Relaxed structures from a DFT study of the aqueous cleavage of the Si-C bond of Si(OH)3-CH2SiH3 (a cluster model of SiC or SiCO) by water; no further explicit waters

They can include metastable forms and fragments. Learned potentials proposed many of the starting structures.

The reactants' complex (1 C, 10 H, 4 O and 2 Si atoms, singlet), relaxed in B3LYP-D4 in a continuum of water:
17
pbc="F F F"
O -0.911 -1.138 1.331
Si 0.599 -0.937 0.688
O 1.714 -1.871 1.468
O 0.69 -1.525 -0.836
C 0.962 0.871 0.828
Si -0.255 2.08 0.073
O -1.224 -0.873 -2.638
H -1.282 -2.033 1.369
H 1.907 -1.669 2.396
H -0.015 -1.278 -1.487
H 1.952 1.052 0.371
H 1.057 1.123 1.9
H -0.457 1.804 -1.374
H 0.247 3.473 0.204
H -1.577 2.001 0.746
H -1.303 0.094 -2.68
H -2.104 -1.175 -2.359

The products' complex (1 C, 10 H, 4 O and 2 Si atoms, singlet), relaxed in B3LYP-D4 in a continuum of water:
17
pbc="F F F"
O 3.413 0.312 1.339
Si 1.958 0.297 0.6
O 1.937 1.762 -0.126
O 0.683 0.091 1.607
C -1.865 -1.292 -0.807
Si -2.179 0.54 -0.614
O 1.928 -0.971 -0.43
H 3.709 -0.484 1.805
H 1.125 2.044 -0.574
H 0.432 0.815 2.2
H -2.788 -1.865 -0.624
H -1.101 -1.634 -0.091
H -2.571 0.881 0.779
H -0.97 1.335 -0.957
H -3.274 0.986 -1.517
H 1.078 -1.296 -0.764
H -1.513 -1.519 -1.827

An intermediate (1 C, 10 H, 4 O and 2 Si atoms, singlet), relaxed in B3LYP-D4 in a continuum of water:
17
pbc="F F F"
O -1.045 -1.949 1.334
Si 0.408 -1.453 0.802
O 1.533 -2.407 0.363
O 0.611 0.002 1.455
C -2.18 0.908 -0.596
Si -0.692 0.31 -1.52
O 2.813 1.371 0.967
H -1.334 -2.848 1.113
H 1.462 0.504 1.28
H 2.939 1.476 0.01
H -2.622 1.761 -1.137
H -2.936 0.111 -0.524
H -0.981 -0.218 -2.872
H -0.139 -0.952 -0.83
H 0.459 1.236 -1.534
H -1.907 1.237 0.418
H 3.611 0.91 1.271
